Relaxed structures: I4/mmm Mn2Au(001) on R-3m MgAl2Se4(0001)

6 cells of Mn2Au(001) on 5 of MgAl2Se4(0001), with [100] along [10-10]; the film is strained by +1.5% and −2.4% in the plane and +0.5% along its normal. The learned potential PET-MAD placed the film on the substrate, for up to three pairs of terminations. DFT then relaxed up to 6 Å on each side of the interface, with the rest of the substrate held and the rest of the film rigid, and the same atoms of each slab alone.

The interface (20 Al, 18 Au, 10 Mg, 36 Mn and 40 Se atoms), relaxed in r2SCAN+rVV10:
124
Lattice="0 6.7102 0 -9.6854 -3.3551 0 0 0 50.4" pbc="T T F"
Se -7.745 -2.251 7.594
Se -9.682 1.104 7.594
Se -5.808 1.104 7.594
Se -1.934 1.104 7.594
Se -3.871 4.459 7.594
Al -9.683 -1.133 8.653
Al -5.809 -1.133 8.653
Al -7.746 2.222 8.653
Al -3.872 2.222 8.653
Al -1.935 5.577 8.653
Se -5.81 -1.119 10.937
Se -7.747 2.236 10.937
Se -3.873 2.236 10.937
Se 0.001 2.236 10.937
Se -1.936 5.591 10.937
Mg -7.748 -2.237 12.371
Mg -5.811 1.118 12.371
Mg -1.937 1.118 12.371
Mg -3.874 4.473 12.371
Mg 0 4.473 12.371
Se -7.748 0 13.803
Se -3.874 0 13.803
Se 0 0 13.803
Se -5.811 3.355 13.803
Se -1.937 3.355 13.803
Al -7.748 0 16.088
Al -3.874 0 16.088
Al 0 0 16.088
Al -5.811 3.355 16.088
Al -1.937 3.355 16.088
Se -7.748 -2.237 17.14
Se -5.811 1.118 17.14
Se -1.937 1.118 17.14
Se -3.874 4.473 17.14
Se 0 4.474 17.14
Se -7.748 0 20.459
Se -3.874 0 20.459
Se 0 0 20.459
Se -5.811 3.355 20.459
Se -1.937 3.355 20.459
Al -7.748 -2.237 21.511
Al -5.811 1.118 21.511
Al -1.937 1.118 21.511
Al -3.874 4.473 21.511
Al 0 4.473 21.511
Se -7.748 -2.237 23.796
Se -5.811 1.118 23.796
Se -1.937 1.118 23.796
Se -3.874 4.473 23.796
Se 0 4.474 23.796
Mg -7.748 0 25.228
Mg -3.874 0 25.228
Mg 0 0 25.228
Mg -5.811 3.355 25.228
Mg -1.937 3.355 25.228
Se -3.869 2.171 26.684
Se -5.747 -1.159 26.821
Se -9.533 -1.139 26.779
Se -1.861 5.615 26.803
Se -7.758 2.13 26.926
Al -0.104 4.357 27.949
Al -7.416 -0.073 28.204
Al -3.757 5.402 28.472
Al -3.916 2.899 28.963
Se -1.629 3.544 29.736
Se -2.77 0.199 30.315
Al -8.842 0.303 30.325
Se -6.125 0.384 30.32
Se -9.092 -3.104 30.462
Se -5.751 3.722 30.544
Mn -4.205 1.979 31.475
Mn -0.931 2.027 31.611
Mn -1.082 5.286 31.578
Mn -7.537 -1.417 31.667
Mn -4.272 -1.329 31.66
Mn -7.499 2.069 31.663
Mn -9.135 -3.046 33.04
Mn -9.088 0.343 33.017
Mn -5.908 0.339 33.041
Mn -2.646 0.341 33.016
Mn -2.671 3.657 32.964
Mn -5.854 3.68 33.09
Au -7.506 -1.359 34.418
Au -4.249 -1.334 34.405
Au -7.499 2.016 34.419
Au -4.256 1.989 34.381
Au -1.035 2.022 34.396
Au -1.064 5.337 34.383
Mn -9.124 -3.036 35.821
Mn -9.114 0.334 35.825
Mn -5.885 0.326 35.826
Mn -2.64 0.333 35.821
Mn -5.865 3.682 35.825
Mn -2.661 3.676 35.829
Mn -7.497 -1.351 37.184
Mn -4.268 -1.351 37.184
Mn -7.497 2.004 37.184
Mn -4.268 2.004 37.184
Mn -1.04 2.004 37.184
Mn -1.04 5.359 37.184
Au -9.111 -3.029 38.617
Au -9.111 0.326 38.617
Au -5.882 0.326 38.617
Au -2.654 0.326 38.617
Au -5.882 3.681 38.617
Au -2.654 3.681 38.617
Mn -7.497 -1.351 40.049
Mn -4.268 -1.351 40.049
Mn -7.497 2.004 40.049
Mn -4.268 2.004 40.049
Mn -1.04 2.004 40.049
Mn -1.04 5.359 40.049
Mn -9.111 -3.029 41.43
Mn -9.111 0.326 41.43
Mn -5.882 0.326 41.43
Mn -2.654 0.326 41.43
Mn -5.882 3.681 41.43
Mn -2.654 3.681 41.43
Au -7.497 -1.351 42.863
Au -4.268 -1.351 42.863
Au -7.497 2.004 42.863
Au -4.268 2.004 42.863
Au -1.04 2.004 42.863
Au -1.04 5.359 42.863

The strained slab of I4/mmm Mn2Au(001) alone (18 Au and 36 Mn atoms), relaxed in r2SCAN+rVV10:
54
Lattice="0 6.7102 0 -9.6854 -3.3551 0 0 0 25.6" pbc="T T F"
Mn -7.487 -1.346 7.152
Mn -4.258 -1.346 7.152
Mn -7.487 2.009 7.152
Mn -4.258 2.009 7.152
Mn -1.03 2.009 7.152
Mn -1.03 5.364 7.152
Mn -9.101 -3.024 8.495
Mn -9.101 0.331 8.495
Mn -5.872 0.331 8.495
Mn -2.644 0.331 8.495
Mn -5.872 3.687 8.495
Mn -2.644 3.687 8.495
Au -7.487 -1.346 9.971
Au -4.258 -1.346 9.971
Au -7.487 2.009 9.971
Au -4.258 2.009 9.971
Au -1.03 2.009 9.971
Au -1.03 5.364 9.971
Mn -9.101 -3.024 11.399
Mn -9.101 0.331 11.399
Mn -5.872 0.331 11.399
Mn -2.644 0.331 11.399
Mn -5.872 3.686 11.399
Mn -2.644 3.686 11.399
Mn -7.487 -1.346 12.774
Mn -4.258 -1.346 12.774
Mn -7.487 2.009 12.774
Mn -4.258 2.009 12.774
Mn -1.03 2.009 12.774
Mn -1.03 5.364 12.774
Au -9.101 -3.024 14.207
Au -9.101 0.331 14.207
Au -5.872 0.331 14.207
Au -2.644 0.331 14.207
Au -5.872 3.686 14.207
Au -2.644 3.686 14.207
Mn -7.487 -1.346 15.64
Mn -4.258 -1.346 15.64
Mn -7.487 2.009 15.64
Mn -4.258 2.009 15.64
Mn -1.03 2.009 15.64
Mn -1.03 5.364 15.64
Mn -9.101 -3.024 17.021
Mn -9.101 0.331 17.021
Mn -5.872 0.331 17.021
Mn -2.644 0.331 17.021
Mn -5.872 3.686 17.021
Mn -2.644 3.686 17.021
Au -7.487 -1.346 18.454
Au -4.258 -1.346 18.454
Au -7.487 2.009 18.454
Au -4.258 2.009 18.454
Au -1.03 2.009 18.454
Au -1.03 5.364 18.454
